Relaxed structures: Fm-3m Ag(100) on P42/mnm SnO2(110)

5 cells of Ag(100) on 2 of SnO2(110), with [031] along [001]; the film is strained by +4.1% and −0.7% in the plane and −2.1% along its normal. The learned potential PET-MAD placed the film on the substrate, for up to three pairs of terminations. DFT then relaxed up to 6 Å on each side of the interface, with the rest of the substrate held and the rest of the film rigid, and the same atoms of each slab alone.

The strained slab of Fm-3m Ag(100) alone (Ag30), relaxed in r2SCAN+rVV10:
30
Lattice="6.4097 0 0 0 6.7203 0 0 0 23.04" pbc="T T F"
Ag 1.846 1.033 6.56
Ag 4.41 2.377 6.56
Ag 0.564 3.722 6.56
Ag 3.128 5.066 6.56
Ag 5.692 6.41 6.56
Ag 3.771 0.36 8.518
Ag 6.335 1.704 8.518
Ag 2.489 3.049 8.518
Ag 5.053 4.393 8.518
Ag 1.207 5.737 8.518
Ag 1.85 1.032 10.523
Ag 4.414 2.376 10.523
Ag 0.568 3.72 10.523
Ag 3.132 5.064 10.523
Ag 5.696 6.408 10.523
Ag 3.775 0.361 12.517
Ag 6.339 1.705 12.517
Ag 2.493 3.049 12.517
Ag 5.057 4.393 12.517
Ag 1.211 5.737 12.517
Ag 1.847 1.03 14.523
Ag 4.411 2.374 14.523
Ag 0.566 3.718 14.523
Ag 3.129 5.062 14.523
Ag 5.693 6.406 14.523
Ag 3.769 0.359 16.48
Ag 6.333 1.703 16.48
Ag 2.487 3.047 16.48
Ag 5.051 4.391 16.48
Ag 1.205 5.735 16.48
